Relaxed structures from a DFT study of these cases:
- a 2-atom Co cluster on bare GaN(10-10)
- a single Co adatom on bare GaN(10-10)
- a 3-atom Co cluster on bare GaN(10-10)
- a 4-atom Co cluster on bare GaN(10-10)
- a 5-atom Co cluster on bare GaN(10-10)
- a 6-atom Co cluster on bare GaN(10-10)

They can include metastable forms and reference structures, such as a clean host or a free molecule. Learned potentials proposed many of the starting structures, and made any amorphous part.

A slab (Co5Ga48N48, net moment 9 μB), relaxed in PBEsol with the first 48 atoms held:
101
Lattice="10.8451 0 0 -4.9375 9.0948 0 0 0 27.6" pbc="T T F"
N 8.517 0.959 2
N 0.464 2.475 2
N 3.256 3.991 2
N 6.048 5.507 2
N -2.005 7.022 2
N 0.787 8.538 2
Ga 1.319 0.9 2.248
Ga 4.111 2.416 2.248
Ga 6.903 3.932 2.248
Ga -1.15 5.448 2.248
Ga 1.642 6.964 2.248
Ga 4.434 8.479 2.248
Ga 6.825 0.746 2.797
Ga -1.228 2.262 2.797
Ga 1.564 3.778 2.797
Ga 4.356 5.293 2.797
Ga -3.697 6.809 2.797
Ga -0.904 8.325 2.797
N 3.105 0.939 2.882
N 5.898 2.455 2.882
N -2.156 3.97 2.882
N 0.637 5.486 2.882
N 3.429 7.002 2.882
N -4.624 8.518 2.882
N 7.118 0.207 4.729
N -0.935 1.723 4.729
N 1.857 3.238 4.729
N 4.649 4.754 4.729
N -3.404 6.27 4.729
N -0.612 7.786 4.729
Ga -0.011 0.02 4.779
Ga 2.781 1.536 4.779
Ga 5.573 3.052 4.779
Ga -2.48 4.567 4.779
Ga 0.312 6.083 4.779
Ga 3.105 7.599 4.779
N 1.699 0.199 5.649
Ga 8.215 1.514 5.622
N 4.491 1.715 5.649
Ga 0.162 3.03 5.622
N 7.284 3.231 5.649
Ga 2.955 4.546 5.622
N -0.77 4.747 5.649
Ga 5.747 6.062 5.622
N 2.023 6.263 5.649
Ga -2.306 7.578 5.622
N 4.815 7.778 5.649
Ga 0.486 9.093 5.622
Ga 1.407 0.761 7.529
N 8.527 0.964 7.462
Ga 4.166 2.266 7.488
N 0.448 2.469 7.507
Ga 6.999 3.804 7.488
N 3.244 3.986 7.486
Ga -1.081 5.298 7.529
N 6.059 5.514 7.486
Ga 1.702 6.826 7.497
N -1.991 7.032 7.507
Ga 4.517 8.354 7.497
N 0.777 8.532 7.462
Ga 6.812 0.77 8.344
N 5.882 2.482 8.32
Ga 4.34 5.323 8.329
Ga 9.57 2.272 8.42
Ga 1.543 3.792 8.378
N 0.628 5.51 8.433
Ga -3.697 6.835 8.378
N 3.422 7.014 8.379
Ga -0.887 8.37 8.421
N 6.206 8.538 8.432
N 3.105 0.978 8.457
N 8.657 3.992 8.457
N 7.128 0.19 10.106
Ga 5.594 3.011 10.141
N 4.655 4.741 10.226
Ga 3.095 7.618 10.214
Ga 0.049 0.047 10.322
N 9.88 1.696 10.306
N 1.883 3.198 10.295
Ga 0.257 6.048 10.323
N 7.462 6.226 10.295
N -0.573 7.797 10.307
Ga 2.863 1.489 10.404
Ga 8.36 4.473 10.404
Ga 0.075 3.147 10.916
Ga 2.905 4.641 10.944
Ga 5.695 6.153 10.945
Ga -2.357 7.715 10.915
N 2.012 6.255 11.145
N 4.828 7.781 11.138
N 1.719 0.2 11.184
N 4.588 1.746 11.188
N 7.203 3.167 11.189
N -0.781 4.73 11.185
Ga 8.151 1.407 11.286
Ga 0.613 9.091 11.287
Co 6.036 2.199 12.444
Co 1.903 7.295 12.705
Co 4.039 8.421 12.717
Co 7.043 0.393 13.289
Co 2.988 7.853 14.527

A slab (Co5Ga48N48, net moment 9.1 μB), relaxed in rev-vdW-DF2 with the first 48 atoms held:
101
Lattice="10.8451 0 0 -4.9375 9.0948 0 0 0 27.6" pbc="T T F"
N 8.517 0.959 2
N 0.464 2.475 2
N 3.256 3.991 2
N 6.048 5.507 2
N -2.005 7.022 2
N 0.787 8.538 2
Ga 1.319 0.9 2.248
Ga 4.111 2.416 2.248
Ga 6.903 3.932 2.248
Ga -1.15 5.448 2.248
Ga 1.642 6.964 2.248
Ga 4.434 8.479 2.248
Ga 6.825 0.746 2.797
Ga -1.228 2.262 2.797
Ga 1.564 3.778 2.797
Ga 4.356 5.293 2.797
Ga -3.697 6.809 2.797
Ga -0.904 8.325 2.797
N 3.105 0.939 2.882
N 5.898 2.455 2.882
N -2.156 3.97 2.882
N 0.637 5.486 2.882
N 3.429 7.002 2.882
N -4.624 8.518 2.882
N 7.118 0.207 4.729
N -0.935 1.723 4.729
N 1.857 3.238 4.729
N 4.649 4.754 4.729
N -3.404 6.27 4.729
N -0.612 7.786 4.729
Ga -0.011 0.02 4.779
Ga 2.781 1.536 4.779
Ga 5.573 3.052 4.779
Ga -2.48 4.567 4.779
Ga 0.312 6.083 4.779
Ga 3.105 7.599 4.779
N 1.699 0.199 5.649
Ga 8.215 1.514 5.622
N 4.491 1.715 5.649
Ga 0.162 3.03 5.622
N 7.284 3.231 5.649
Ga 2.955 4.546 5.622
N -0.77 4.747 5.649
Ga 5.747 6.062 5.622
N 2.023 6.263 5.649
Ga -2.306 7.578 5.622
N 4.815 7.778 5.649
Ga 0.486 9.093 5.622
Ga 1.409 0.758 7.547
N 8.526 0.965 7.479
Ga 4.168 2.261 7.506
N 0.448 2.47 7.522
Ga 7.001 3.8 7.507
N 3.244 3.986 7.5
Ga -1.08 5.296 7.548
N 6.058 5.513 7.5
Ga 1.702 6.822 7.514
N -1.992 7.033 7.522
Ga 4.52 8.351 7.514
N 0.777 8.534 7.479
Ga 6.816 0.764 8.383
N 5.883 2.48 8.358
Ga 1.547 3.788 8.413
Ga 4.343 5.317 8.366
Ga -3.697 6.83 8.414
N 3.421 7.014 8.41
N 3.104 0.979 8.496
Ga 9.574 2.269 8.453
N 8.657 3.993 8.496
N 0.628 5.51 8.471
Ga -0.887 8.366 8.454
N 6.207 8.539 8.468
N 7.128 0.192 10.164
Ga 5.597 3.001 10.192
N 1.882 3.201 10.344
N 4.655 4.738 10.271
N 7.461 6.228 10.343
Ga 3.098 7.612 10.254
Ga 0.05 0.039 10.371
N 9.881 1.695 10.354
Ga 0.263 6.045 10.376
N -0.573 7.796 10.353
Ga 2.863 1.489 10.461
Ga 8.362 4.476 10.459
Ga 0.08 3.138 11.009
Ga 2.914 4.632 11.039
Ga 5.701 6.133 11.045
Ga -2.352 7.707 11.007
N 2.017 6.262 11.221
N 4.822 7.777 11.198
N 1.715 0.202 11.263
Ga 8.155 1.417 11.347
N 4.59 1.746 11.263
N 7.2 3.171 11.256
N -0.781 4.734 11.264
Ga 0.61 9.088 11.361
Co 6.026 2.229 12.577
Co 1.893 7.314 12.791
Co 4.092 8.371 12.837
Co 7.095 0.422 13.382
Co 3.024 7.862 14.656

A slab (Co6Ga48N48, net moment 14 μB), relaxed in r2SCAN+rVV10 with the first 48 atoms held:
102
Lattice="10.8451 0 0 -4.9375 9.0948 0 0 0 27.6" pbc="T T F"
N 8.517 0.959 2
N 0.464 2.475 2
N 3.256 3.991 2
N 6.048 5.507 2
N -2.005 7.022 2
N 0.787 8.538 2
Ga 1.319 0.9 2.248
Ga 4.111 2.416 2.248
Ga 6.903 3.932 2.248
Ga -1.15 5.448 2.248
Ga 1.642 6.964 2.248
Ga 4.434 8.479 2.248
Ga 6.825 0.746 2.797
Ga -1.228 2.262 2.797
Ga 1.564 3.778 2.797
Ga 4.356 5.293 2.797
Ga -3.697 6.809 2.797
Ga -0.904 8.325 2.797
N 3.105 0.939 2.882
N 5.898 2.455 2.882
N -2.156 3.97 2.882
N 0.637 5.486 2.882
N 3.429 7.002 2.882
N -4.624 8.518 2.882
N 7.118 0.207 4.729
N -0.935 1.723 4.729
N 1.857 3.238 4.729
N 4.649 4.754 4.729
N -3.404 6.27 4.729
N -0.612 7.786 4.729
Ga -0.011 0.02 4.779
Ga 2.781 1.536 4.779
Ga 5.573 3.052 4.779
Ga -2.48 4.567 4.779
Ga 0.312 6.083 4.779
Ga 3.105 7.599 4.779
N 1.699 0.199 5.649
Ga 8.215 1.514 5.622
N 4.491 1.715 5.649
Ga 0.162 3.03 5.622
N 7.284 3.231 5.649
Ga 2.955 4.546 5.622
N -0.77 4.747 5.649
Ga 5.747 6.062 5.622
N 2.023 6.263 5.649
Ga -2.306 7.578 5.622
N 4.815 7.778 5.649
Ga 0.486 9.093 5.622
Ga 1.404 0.761 7.497
N 8.512 0.955 7.481
Ga 4.188 2.276 7.511
N 0.471 2.477 7.481
Ga 6.97 3.8 7.496
N 3.265 3.999 7.493
Ga -1.076 5.32 7.496
N 6.046 5.507 7.462
Ga 1.719 6.822 7.513
N -2.005 7.025 7.461
Ga 4.505 8.332 7.498
N 0.775 8.534 7.492
Ga -1.236 2.279 8.341
Ga 6.805 0.766 8.358
N 3.087 0.964 8.413
N 5.895 2.481 8.416
Ga 1.558 3.806 8.359
N -2.16 3.979 8.389
Ga 4.375 5.334 8.401
N 0.615 5.503 8.416
Ga -3.715 6.841 8.371
N 3.417 7.031 8.415
Ga -0.948 8.331 8.399
N -4.644 8.553 8.373
N -3.405 6.272 10.142
N -0.914 1.687 10.237
Ga -2.489 4.596 10.221
N 7.138 0.179 10.269
Ga 2.814 1.488 10.319
Ga 5.549 3.023 10.312
N 1.868 3.21 10.269
N 4.679 4.745 10.262
Ga 0.349 6.084 10.313
Ga 3.134 7.543 10.327
N -0.619 7.756 10.26
Ga 5.935 9.031 10.251
Ga 5.335 0.113 10.889
Ga 8.172 1.613 10.924
Ga 0.106 3.118 10.936
Ga 2.909 4.685 10.89
N 1.721 0.166 11.118
N 4.497 1.705 11.148
N 4.833 7.744 11.126
N 7.296 3.227 11.156
N -0.774 4.733 11.172
N 2.025 6.253 11.151
Ga 5.84 6.019 11.316
Ga -2.317 7.477 11.299
Co 7.118 4.346 12.742
Co -1.582 5.536 12.773
Co -3.693 9.049 12.944
Co 5.334 7.958 12.973
Co -3.595 6.655 13.383
Co 7.952 5.069 14.753

A slab (Co6Ga48N48, net moment 12 μB), relaxed in r2SCAN+rVV10 with the first 48 atoms held:
102
Lattice="10.8451 0 0 -4.9375 9.0948 0 0 0 27.6" pbc="T T F"
N 8.517 0.959 2
N 0.464 2.475 2
N 3.256 3.991 2
N 6.048 5.507 2
N -2.005 7.022 2
N 0.787 8.538 2
Ga 1.319 0.9 2.248
Ga 4.111 2.416 2.248
Ga 6.903 3.932 2.248
Ga -1.15 5.448 2.248
Ga 1.642 6.964 2.248
Ga 4.434 8.479 2.248
Ga 6.825 0.746 2.797
Ga -1.228 2.262 2.797
Ga 1.564 3.778 2.797
Ga 4.356 5.293 2.797
Ga -3.697 6.809 2.797
Ga -0.904 8.325 2.797
N 3.105 0.939 2.882
N 5.898 2.455 2.882
N -2.156 3.97 2.882
N 0.637 5.486 2.882
N 3.429 7.002 2.882
N -4.624 8.518 2.882
N 7.118 0.207 4.729
N -0.935 1.723 4.729
N 1.857 3.238 4.729
N 4.649 4.754 4.729
N -3.404 6.27 4.729
N -0.612 7.786 4.729
Ga -0.011 0.02 4.779
Ga 2.781 1.536 4.779
Ga 5.573 3.052 4.779
Ga -2.48 4.567 4.779
Ga 0.312 6.083 4.779
Ga 3.105 7.599 4.779
N 1.699 0.199 5.649
Ga 8.215 1.514 5.622
N 4.491 1.715 5.649
Ga 0.162 3.03 5.622
N 7.284 3.231 5.649
Ga 2.955 4.546 5.622
N -0.77 4.747 5.649
Ga 5.747 6.062 5.622
N 2.023 6.263 5.649
Ga -2.306 7.578 5.622
N 4.815 7.778 5.649
Ga 0.486 9.093 5.622
Ga 1.405 0.762 7.495
N 8.512 0.956 7.481
Ga 4.192 2.276 7.511
N 0.469 2.477 7.481
Ga 6.971 3.799 7.498
N 3.263 3.996 7.486
Ga -1.076 5.319 7.497
N 6.048 5.508 7.463
Ga 1.718 6.824 7.51
N -2.009 7.022 7.47
Ga 4.504 8.334 7.496
N 0.773 8.534 7.495
Ga -1.239 2.283 8.344
Ga 6.806 0.767 8.36
N 3.09 0.964 8.407
N 5.897 2.481 8.417
Ga 1.556 3.806 8.358
N -2.162 3.985 8.394
Ga 4.368 5.332 8.383
N 0.616 5.505 8.414
Ga 7.128 6.84 8.381
N 3.415 7.032 8.41
Ga -0.948 8.331 8.402
N -4.64 8.551 8.366
N 9.925 1.685 10.23
Ga -2.485 4.583 10.236
N 4.67 4.731 10.232
N 7.426 6.264 10.169
Ga -4.907 9.046 10.238
N 7.136 0.184 10.27
Ga 2.825 1.493 10.309
Ga 5.563 3.018 10.323
N 1.878 3.208 10.26
Ga 0.354 6.082 10.309
Ga 3.129 7.549 10.322
N -0.629 7.751 10.272
Ga 5.334 0.11 10.892
Ga 8.172 1.615 10.945
Ga 2.91 4.682 10.89
Ga 0.126 3.088 10.952
N 1.718 0.186 11.108
N 4.5 1.704 11.149
N 2.031 6.253 11.149
N 4.836 7.76 11.098
N 7.296 3.233 11.181
N -0.747 4.712 11.156
Ga 5.783 6.018 11.254
Ga -2.341 7.491 11.307
Co 7.193 4.488 12.708
Co -1.512 5.562 12.71
Co 1.239 0 12.93
Co 5.333 7.914 12.944
Co -3.4 6.754 13.44
Co 5.492 5.739 13.764

A slab (Co6Ga48N48, net moment 12 μB), relaxed in r2SCAN+rVV10 with the first 48 atoms held:
102
Lattice="10.8451 0 0 -4.9375 9.0948 0 0 0 27.6" pbc="T T F"
N 8.517 0.959 2
N 0.464 2.475 2
N 3.256 3.991 2
N 6.048 5.507 2
N -2.005 7.022 2
N 0.787 8.538 2
Ga 1.319 0.9 2.248
Ga 4.111 2.416 2.248
Ga 6.903 3.932 2.248
Ga -1.15 5.448 2.248
Ga 1.642 6.964 2.248
Ga 4.434 8.479 2.248
Ga 6.825 0.746 2.797
Ga -1.228 2.262 2.797
Ga 1.564 3.778 2.797
Ga 4.356 5.293 2.797
Ga -3.697 6.809 2.797
Ga -0.904 8.325 2.797
N 3.105 0.939 2.882
N 5.898 2.455 2.882
N -2.156 3.97 2.882
N 0.637 5.486 2.882
N 3.429 7.002 2.882
N -4.624 8.518 2.882
N 7.118 0.207 4.729
N -0.935 1.723 4.729
N 1.857 3.238 4.729
N 4.649 4.754 4.729
N -3.404 6.27 4.729
N -0.612 7.786 4.729
Ga -0.011 0.02 4.779
Ga 2.781 1.536 4.779
Ga 5.573 3.052 4.779
Ga -2.48 4.567 4.779
Ga 0.312 6.083 4.779
Ga 3.105 7.599 4.779
N 1.699 0.199 5.649
Ga 8.215 1.514 5.622
N 4.491 1.715 5.649
Ga 0.162 3.03 5.622
N 7.284 3.231 5.649
Ga 2.955 4.546 5.622
N -0.77 4.747 5.649
Ga 5.747 6.062 5.622
N 2.023 6.263 5.649
Ga -2.306 7.578 5.622
N 4.815 7.778 5.649
Ga 0.486 9.093 5.622
Ga 1.404 0.761 7.498
N 8.512 0.955 7.481
Ga 4.191 2.275 7.511
N 0.47 2.477 7.482
Ga 6.97 3.8 7.497
N 3.264 3.995 7.484
Ga -1.076 5.32 7.496
N 6.048 5.509 7.462
Ga 1.719 6.824 7.51
N -2.01 7.022 7.468
Ga 4.507 8.334 7.499
N 0.772 8.533 7.492
Ga -1.238 2.281 8.341
Ga 6.802 0.766 8.355
N 3.09 0.963 8.409
N 5.897 2.481 8.416
Ga 1.559 3.807 8.355
N -2.16 3.983 8.39
Ga 4.368 5.331 8.382
N 0.617 5.505 8.41
Ga 7.126 6.841 8.378
N 3.417 7.031 8.409
Ga -0.95 8.331 8.4
N -4.641 8.554 8.379
N 9.924 1.682 10.238
Ga -2.484 4.588 10.231
N 4.669 4.732 10.23
N 7.424 6.264 10.164
N 7.133 0.179 10.262
Ga 2.828 1.49 10.313
Ga 5.56 3.02 10.322
N 1.882 3.207 10.256
Ga 0.356 6.088 10.306
Ga 3.134 7.547 10.322
N -0.633 7.753 10.267
Ga -4.905 9.04 10.26
Ga 5.332 0.108 10.892
Ga 8.158 1.621 10.913
Ga 0.124 3.1 10.925
Ga 2.909 4.683 10.895
N 1.712 0.199 11.129
N -0.745 4.716 11.138
N 2.03 6.255 11.144
N 4.833 7.76 11.112
N 4.503 1.705 11.151
N 7.297 3.235 11.169
Ga 5.78 6.022 11.24
Ga -2.332 7.479 11.309
Co 7.199 4.479 12.71
Co -1.523 5.534 12.694
Co 1.374 0.005 12.98
Co 5.297 7.801 12.99
Co -3.372 6.862 13.44
Co 5.576 5.718 13.746

A slab (Co6Ga48N48, net moment 14 μB), relaxed in r2SCAN+rVV10 with the first 48 atoms held:
102
Lattice="10.8451 0 0 -4.9375 9.0948 0 0 0 27.6" pbc="T T F"
N 8.517 0.959 2
N 0.464 2.475 2
N 3.256 3.991 2
N 6.048 5.507 2
N -2.005 7.022 2
N 0.787 8.538 2
Ga 1.319 0.9 2.248
Ga 4.111 2.416 2.248
Ga 6.903 3.932 2.248
Ga -1.15 5.448 2.248
Ga 1.642 6.964 2.248
Ga 4.434 8.479 2.248
Ga 6.825 0.746 2.797
Ga -1.228 2.262 2.797
Ga 1.564 3.778 2.797
Ga 4.356 5.293 2.797
Ga -3.697 6.809 2.797
Ga -0.904 8.325 2.797
N 3.105 0.939 2.882
N 5.898 2.455 2.882
N -2.156 3.97 2.882
N 0.637 5.486 2.882
N 3.429 7.002 2.882
N -4.624 8.518 2.882
N 7.118 0.207 4.729
N -0.935 1.723 4.729
N 1.857 3.238 4.729
N 4.649 4.754 4.729
N -3.404 6.27 4.729
N -0.612 7.786 4.729
Ga -0.011 0.02 4.779
Ga 2.781 1.536 4.779
Ga 5.573 3.052 4.779
Ga -2.48 4.567 4.779
Ga 0.312 6.083 4.779
Ga 3.105 7.599 4.779
N 1.699 0.199 5.649
Ga 8.215 1.514 5.622
N 4.491 1.715 5.649
Ga 0.162 3.03 5.622
N 7.284 3.231 5.649
Ga 2.955 4.546 5.622
N -0.77 4.747 5.649
Ga 5.747 6.062 5.622
N 2.023 6.263 5.649
Ga -2.306 7.578 5.622
N 4.815 7.778 5.649
Ga 0.486 9.093 5.622
Ga 1.404 0.772 7.489
N 8.51 0.951 7.471
Ga 4.196 2.273 7.518
N 0.463 2.478 7.478
Ga 6.967 3.795 7.493
N 3.267 3.996 7.494
Ga -1.076 5.318 7.495
N 6.048 5.506 7.464
Ga 1.712 6.829 7.508
N -2.001 7.026 7.466
Ga 4.496 8.334 7.487
N 0.783 8.547 7.499
N -4.638 8.541 8.348
Ga 6.83 0.781 8.405
N 3.083 0.965 8.42
Ga 9.587 2.27 8.358
N 5.897 2.487 8.425
Ga 1.554 3.802 8.35
N 8.681 3.982 8.38
Ga 4.375 5.327 8.397
N 0.613 5.503 8.422
Ga -3.708 6.833 8.366
N 3.417 7.024 8.404
Ga -0.938 8.339 8.39
N 9.913 1.701 10.201
Ga 8.343 4.526 10.213
N 7.449 6.249 10.15
Ga -4.927 9.08 10.177
N 7.15 0.211 10.275
Ga 2.825 1.503 10.323
Ga 5.598 3.004 10.332
N 1.869 3.215 10.269
N 4.689 4.738 10.268
Ga 0.343 6.084 10.313
Ga 3.088 7.568 10.284
N -0.624 7.763 10.266
Ga 5.363 0.121 10.885
Ga 0.09 3.107 10.895
Ga 2.911 4.689 10.88
N 1.69 0.177 11.104
N 2.025 6.257 11.147
N 4.833 7.742 11.073
N 4.5 1.704 11.158
N 7.323 3.199 11.209
N -0.782 4.731 11.187
Ga -2.328 7.507 11.236
Ga 5.803 6.059 11.265
Ga 8.274 1.482 11.37
Co 7.028 4.389 12.707
Co -1.611 5.583 12.724
Co 4.688 8.749 12.665
Co -3.875 8.984 12.844
Co -3.576 6.612 13.265
Co 5.953 8.068 14.575

A slab (Co6Ga48N48, net moment 12 μB), relaxed in r2SCAN+rVV10 with the first 48 atoms held:
102
Lattice="10.8451 0 0 -4.9375 9.0948 0 0 0 27.6" pbc="T T F"
N 8.517 0.959 2
N 0.464 2.475 2
N 3.256 3.991 2
N 6.048 5.507 2
N -2.005 7.022 2
N 0.787 8.538 2
Ga 1.319 0.9 2.248
Ga 4.111 2.416 2.248
Ga 6.903 3.932 2.248
Ga -1.15 5.448 2.248
Ga 1.642 6.964 2.248
Ga 4.434 8.479 2.248
Ga 6.825 0.746 2.797
Ga -1.228 2.262 2.797
Ga 1.564 3.778 2.797
Ga 4.356 5.293 2.797
Ga -3.697 6.809 2.797
Ga -0.904 8.325 2.797
N 3.105 0.939 2.882
N 5.898 2.455 2.882
N -2.156 3.97 2.882
N 0.637 5.486 2.882
N 3.429 7.002 2.882
N -4.624 8.518 2.882
N 7.118 0.207 4.729
N -0.935 1.723 4.729
N 1.857 3.238 4.729
N 4.649 4.754 4.729
N -3.404 6.27 4.729
N -0.612 7.786 4.729
Ga -0.011 0.02 4.779
Ga 2.781 1.536 4.779
Ga 5.573 3.052 4.779
Ga -2.48 4.567 4.779
Ga 0.312 6.083 4.779
Ga 3.105 7.599 4.779
N 1.699 0.199 5.649
Ga 8.215 1.514 5.622
N 4.491 1.715 5.649
Ga 0.162 3.03 5.622
N 7.284 3.231 5.649
Ga 2.955 4.546 5.622
N -0.77 4.747 5.649
Ga 5.747 6.062 5.622
N 2.023 6.263 5.649
Ga -2.306 7.578 5.622
N 4.815 7.778 5.649
Ga 0.486 9.093 5.622
Ga 1.403 0.761 7.497
N 8.512 0.954 7.481
Ga 4.189 2.275 7.511
N 0.471 2.476 7.48
Ga 6.972 3.799 7.499
N 3.268 3.999 7.491
Ga -1.077 5.319 7.497
N 6.048 5.507 7.462
Ga 1.717 6.821 7.51
N -2.006 7.024 7.461
Ga 4.505 8.332 7.499
N 0.775 8.533 7.489
Ga -1.238 2.279 8.34
Ga 6.803 0.768 8.354
N 3.087 0.964 8.41
N 5.894 2.481 8.413
Ga 1.559 3.807 8.353
N -2.158 3.981 8.393
Ga 4.376 5.332 8.397
N 0.614 5.502 8.415
Ga -3.715 6.842 8.368
N 3.416 7.028 8.409
Ga -0.947 8.333 8.392
N -4.643 8.553 8.377
N 7.441 6.268 10.14
N -0.911 1.683 10.236
Ga 8.354 4.584 10.236
N 7.132 0.175 10.258
Ga 2.816 1.487 10.318
Ga 5.555 3.017 10.317
N 1.874 3.21 10.26
N 4.681 4.745 10.262
Ga 0.348 6.085 10.311
Ga 3.117 7.541 10.312
N -0.621 7.755 10.252
Ga -4.899 9.039 10.257
Ga 5.331 0.112 10.886
Ga 8.173 1.598 10.93
Ga 0.109 3.121 10.916
Ga 2.909 4.684 10.89
N 1.72 0.176 11.123
N 4.496 1.705 11.148
N 7.296 3.209 11.15
N 2.023 6.25 11.149
N 4.816 7.757 11.109
N -0.766 4.731 11.181
Ga 5.837 6.014 11.293
Ga -2.334 7.494 11.273
Co 7.173 4.425 12.694
Co -1.569 5.629 12.721
Co 5.237 7.912 12.93
Co -3.571 9.003 12.986
Co 7.232 6.61 13.371
Co -4.38 8.166 14.873

A slab (Co6Ga48N48, net moment 12.3 μB), relaxed in PBEsol with the first 48 atoms held:
102
Lattice="10.8451 0 0 -4.9375 9.0948 0 0 0 27.6" pbc="T T F"
N 8.517 0.959 2
N 0.464 2.475 2
N 3.256 3.991 2
N 6.048 5.507 2
N -2.005 7.022 2
N 0.787 8.538 2
Ga 1.319 0.9 2.248
Ga 4.111 2.416 2.248
Ga 6.903 3.932 2.248
Ga -1.15 5.448 2.248
Ga 1.642 6.964 2.248
Ga 4.434 8.479 2.248
Ga 6.825 0.746 2.797
Ga -1.228 2.262 2.797
Ga 1.564 3.778 2.797
Ga 4.356 5.293 2.797
Ga -3.697 6.809 2.797
Ga -0.904 8.325 2.797
N 3.105 0.939 2.882
N 5.898 2.455 2.882
N -2.156 3.97 2.882
N 0.637 5.486 2.882
N 3.429 7.002 2.882
N -4.624 8.518 2.882
N 7.118 0.207 4.729
N -0.935 1.723 4.729
N 1.857 3.238 4.729
N 4.649 4.754 4.729
N -3.404 6.27 4.729
N -0.612 7.786 4.729
Ga -0.011 0.02 4.779
Ga 2.781 1.536 4.779
Ga 5.573 3.052 4.779
Ga -2.48 4.567 4.779
Ga 0.312 6.083 4.779
Ga 3.105 7.599 4.779
N 1.699 0.199 5.649
Ga 8.215 1.514 5.622
N 4.491 1.715 5.649
Ga 0.162 3.03 5.622
N 7.284 3.231 5.649
Ga 2.955 4.546 5.622
N -0.77 4.747 5.649
Ga 5.747 6.062 5.622
N 2.023 6.263 5.649
Ga -2.306 7.578 5.622
N 4.815 7.778 5.649
Ga 0.486 9.093 5.622
Ga 1.405 0.765 7.498
N 8.511 0.956 7.486
Ga 4.191 2.272 7.517
N 0.469 2.478 7.487
Ga 6.971 3.798 7.5
N 3.266 3.995 7.492
Ga -1.074 5.317 7.5
N 6.046 5.507 7.465
Ga 1.72 6.822 7.514
N -2.007 7.022 7.47
Ga 4.504 8.336 7.499
N 0.773 8.533 7.5
Ga 6.805 0.766 8.367
N 3.088 0.96 8.425
Ga -1.24 2.282 8.353
N 5.897 2.482 8.431
Ga 1.559 3.806 8.366
N -2.163 3.983 8.403
Ga 4.368 5.33 8.392
N 0.617 5.505 8.424
Ga 7.125 6.846 8.365
N 3.42 7.032 8.424
Ga -0.947 8.329 8.409
N -4.643 8.558 8.381
N 7.424 6.271 10.149
Ga -2.484 4.588 10.244
N 7.134 0.176 10.277
Ga 2.826 1.484 10.332
N 9.925 1.684 10.251
Ga 5.556 3.012 10.333
N 1.888 3.203 10.27
N 4.676 4.734 10.254
Ga 0.361 6.081 10.323
Ga 3.125 7.543 10.333
N -0.632 7.745 10.286
Ga -4.899 9.054 10.257
Ga 5.332 0.108 10.904
Ga 2.908 4.683 10.907
Ga 8.165 1.611 10.955
Ga 0.13 3.098 10.951
N 4.835 7.771 11.129
N 1.708 0.187 11.159
N 4.5 1.703 11.179
N 7.291 3.233 11.211
N -0.741 4.718 11.17
Ga 5.809 6.011 11.243
N 2.032 6.256 11.174
Ga -2.341 7.475 11.288
Co 7.187 4.503 12.657
Co -1.665 5.453 12.654
Co 5.39 7.793 12.902
Co -3.59 8.983 12.986
Co -3.266 6.82 13.463
Co 5.706 5.769 13.818

A slab (Co6Ga48N48, net moment 12.4 μB), relaxed in rev-vdW-DF2 with the first 48 atoms held:
102
Lattice="10.8451 0 0 -4.9375 9.0948 0 0 0 27.6" pbc="T T F"
N 8.517 0.959 2
N 0.464 2.475 2
N 3.256 3.991 2
N 6.048 5.507 2
N -2.005 7.022 2
N 0.787 8.538 2
Ga 1.319 0.9 2.248
Ga 4.111 2.416 2.248
Ga 6.903 3.932 2.248
Ga -1.15 5.448 2.248
Ga 1.642 6.964 2.248
Ga 4.434 8.479 2.248
Ga 6.825 0.746 2.797
Ga -1.228 2.262 2.797
Ga 1.564 3.778 2.797
Ga 4.356 5.293 2.797
Ga -3.697 6.809 2.797
Ga -0.904 8.325 2.797
N 3.105 0.939 2.882
N 5.898 2.455 2.882
N -2.156 3.97 2.882
N 0.637 5.486 2.882
N 3.429 7.002 2.882
N -4.624 8.518 2.882
N 7.118 0.207 4.729
N -0.935 1.723 4.729
N 1.857 3.238 4.729
N 4.649 4.754 4.729
N -3.404 6.27 4.729
N -0.612 7.786 4.729
Ga -0.011 0.02 4.779
Ga 2.781 1.536 4.779
Ga 5.573 3.052 4.779
Ga -2.48 4.567 4.779
Ga 0.312 6.083 4.779
Ga 3.105 7.599 4.779
N 1.699 0.199 5.649
Ga 8.215 1.514 5.622
N 4.491 1.715 5.649
Ga 0.162 3.03 5.622
N 7.284 3.231 5.649
Ga 2.955 4.546 5.622
N -0.77 4.747 5.649
Ga 5.747 6.062 5.622
N 2.023 6.263 5.649
Ga -2.306 7.578 5.622
N 4.815 7.778 5.649
Ga 0.486 9.093 5.622
Ga 1.408 0.761 7.515
N 8.511 0.956 7.501
Ga 4.192 2.269 7.535
N 0.469 2.478 7.502
Ga 6.971 3.794 7.517
N 3.264 3.996 7.508
Ga -1.071 5.315 7.516
N 6.046 5.508 7.483
Ga 1.721 6.819 7.533
N -2.007 7.024 7.488
Ga 4.505 8.331 7.516
N 0.773 8.534 7.516
Ga 6.809 0.763 8.404
Ga -1.237 2.277 8.388
Ga 1.56 3.801 8.403
N -2.162 3.983 8.433
Ga 4.368 5.324 8.426
Ga 7.129 6.837 8.406
Ga -0.943 8.326 8.444
N -4.641 8.555 8.415
N 3.088 0.961 8.464
N 5.896 2.482 8.469
N 0.617 5.505 8.464
N 3.419 7.032 8.463
N 7.427 6.266 10.21
N 7.134 0.18 10.328
N 9.924 1.688 10.297
N 1.883 3.206 10.32
Ga -2.478 4.577 10.282
N 4.675 4.736 10.302
N -0.635 7.746 10.337
Ga -4.899 9.055 10.296
Ga 2.825 1.485 10.384
Ga 5.56 3.009 10.384
Ga 0.361 6.075 10.377
Ga 3.126 7.542 10.386
Ga 5.336 0.1 10.997
Ga 2.912 4.675 11.002
Ga 8.174 1.599 11.059
Ga 0.133 3.088 11.055
N 1.702 0.189 11.226
N -0.753 4.721 11.248
N 4.841 7.775 11.198
N 4.497 1.708 11.257
N 7.295 3.241 11.281
Ga 5.801 6.014 11.31
N 2.029 6.261 11.255
Ga -2.34 7.481 11.359
Co 7.184 4.495 12.768
Co -1.652 5.468 12.773
Co 5.337 7.848 13.01
Co -3.614 9.043 13.079
Co -3.287 6.855 13.56
Co 5.663 5.769 13.888
